Relaxed structures: I41/a SrWO4(001) on I41/a SrZnF4(001)

1 cell of SrWO4(001) on 1 of SrZnF4(001), with [100] along [100]; the film is strained by +0.4% and +0.4% in the plane and −0.9% along its normal. The learned potential PET-MAD placed the film on the substrate, for up to three pairs of terminations. DFT then relaxed up to 6 Å on each side of the interface, with the rest of the substrate held and the rest of the film rigid, and the same atoms of each slab alone.

The interface (28 F, 28 O, 14 Sr, 7 W and 7 Zn atoms), relaxed in r2SCAN+rVV10:
84
Lattice="5.4266 0 0 0 5.4266 0 0 0 53.76" pbc="T T F"
F 4.369 1.279 6.965
F 1.059 4.148 6.966
Zn 5.425 0 7.864
Sr 2.713 2.712 7.919
F 1.378 0.928 8.863
F 4.059 4.487 8.871
F 4.037 1.826 9.832
F 1.401 3.589 9.837
Zn 0 2.714 10.808
Sr 2.713 5.425 10.793
F 0.899 1.335 11.794
F 4.529 4.092 11.796
F 3.623 1.348 12.695
F 1.803 4.079 12.695
Sr 0 0 13.698
Zn 2.713 2.713 13.698
F 1.348 1.803 14.7
F 4.079 3.623 14.7
F 4.079 0.91 15.583
F 1.348 4.517 15.583
Zn 2.713 0 16.585
Sr 0 2.713 16.585
F 1.803 1.366 17.588
F 3.623 4.061 17.588
F 4.517 1.366 18.47
F 0.91 4.061 18.47
Zn 0 0 19.473
Sr 2.713 2.713 19.473
F 1.366 0.91 20.475
F 4.061 4.517 20.475
F 4.062 1.806 21.365
F 1.365 3.62 21.365
Sr 2.712 0 22.363
Zn -0.001 2.713 22.361
F 0.9 1.347 23.365
F 4.527 4.082 23.362
F 3.606 1.346 24.258
F 1.819 4.084 24.26
Sr 5.424 0 25.252
Zn 2.71 2.712 25.262
F 1.291 1.868 26.249
F 4.129 3.558 26.248
O 3.943 0.81 27.197
O 1.474 4.616 27.197
W 2.709 -0.001 28.195
Sr 5.422 2.713 28.184
O 1.908 1.269 29.168
O 3.51 4.156 29.168
O 4.633 1.259 30.148
O 0.783 4.166 30.148
Sr 2.708 2.712 31.124
W 5.421 5.426 31.138
O 1.265 0.794 32.115
O 4.149 4.631 32.113
O 4.185 1.887 33.07
O 1.229 3.538 33.07
W 5.422 2.711 34.065
Sr 2.709 5.425 34.065
O 0.825 1.48 35.062
O 4.598 3.949 35.058
O 3.539 1.481 36.003
O 1.886 3.95 36.006
Sr 5.422 0 37
W 2.709 2.712 37
O 1.472 1.887 37.994
O 3.943 3.538 37.996
O 3.943 0.824 38.938
O 1.472 4.6 38.938
Sr 5.422 2.712 39.933
W 2.708 5.425 39.933
O 1.884 1.236 40.926
O 3.539 4.193 40.93
O 4.633 1.264 41.904
O 0.79 4.163 41.904
Sr 2.71 2.713 42.892
W 5.423 5.426 42.885
O 1.259 0.81 43.856
O 4.162 4.613 43.857
O 4.126 1.842 44.844
O 1.298 3.58 44.852
W 5.424 2.709 45.762
Sr 2.712 5.425 45.802
O 0.847 1.524 46.757
O 4.569 3.885 46.759

The strained slab of I41/a SrWO4(001) alone (28 O, 7 Sr and 7 W atoms), relaxed in r2SCAN+rVV10:
42
Lattice="5.4266 0 0 0 5.4266 0 0 0 33.6" pbc="T T F"
O 3.869 0.843 7.053
O 1.528 4.582 7.054
Sr 5.416 2.709 8.005
W 2.701 5.423 8.066
O 1.825 1.292 8.983
O 3.58 4.125 8.976
O 4.597 1.255 9.936
O 0.811 4.163 9.936
Sr 2.705 2.71 10.924
W 5.419 5.424 10.911
O 1.248 0.79 11.902
O 4.161 4.63 11.9
O 4.183 1.885 12.872
O 1.228 3.536 12.871
W 5.42 2.709 13.866
Sr 2.707 5.423 13.866
O 0.824 1.478 14.863
O 4.596 3.947 14.859
O 3.537 1.479 15.804
O 1.884 3.948 15.807
W 2.707 2.71 16.801
Sr 5.42 5.424 16.801
O 1.47 1.885 17.795
O 3.941 3.536 17.797
O 3.941 0.822 18.739
O 1.47 4.598 18.739
Sr 5.421 2.71 19.734
W 2.707 5.423 19.734
O 1.882 1.234 20.727
O 3.537 4.191 20.731
O 4.631 1.262 21.705
O 0.789 4.161 21.704
Sr 2.708 2.711 22.693
W 5.422 5.424 22.686
O 1.257 0.808 23.657
O 4.16 4.611 23.658
O 4.124 1.84 24.645
O 1.296 3.578 24.653
W 5.423 2.707 25.563
Sr 2.71 5.423 25.603
O 0.845 1.522 26.558
O 4.567 3.883 26.56
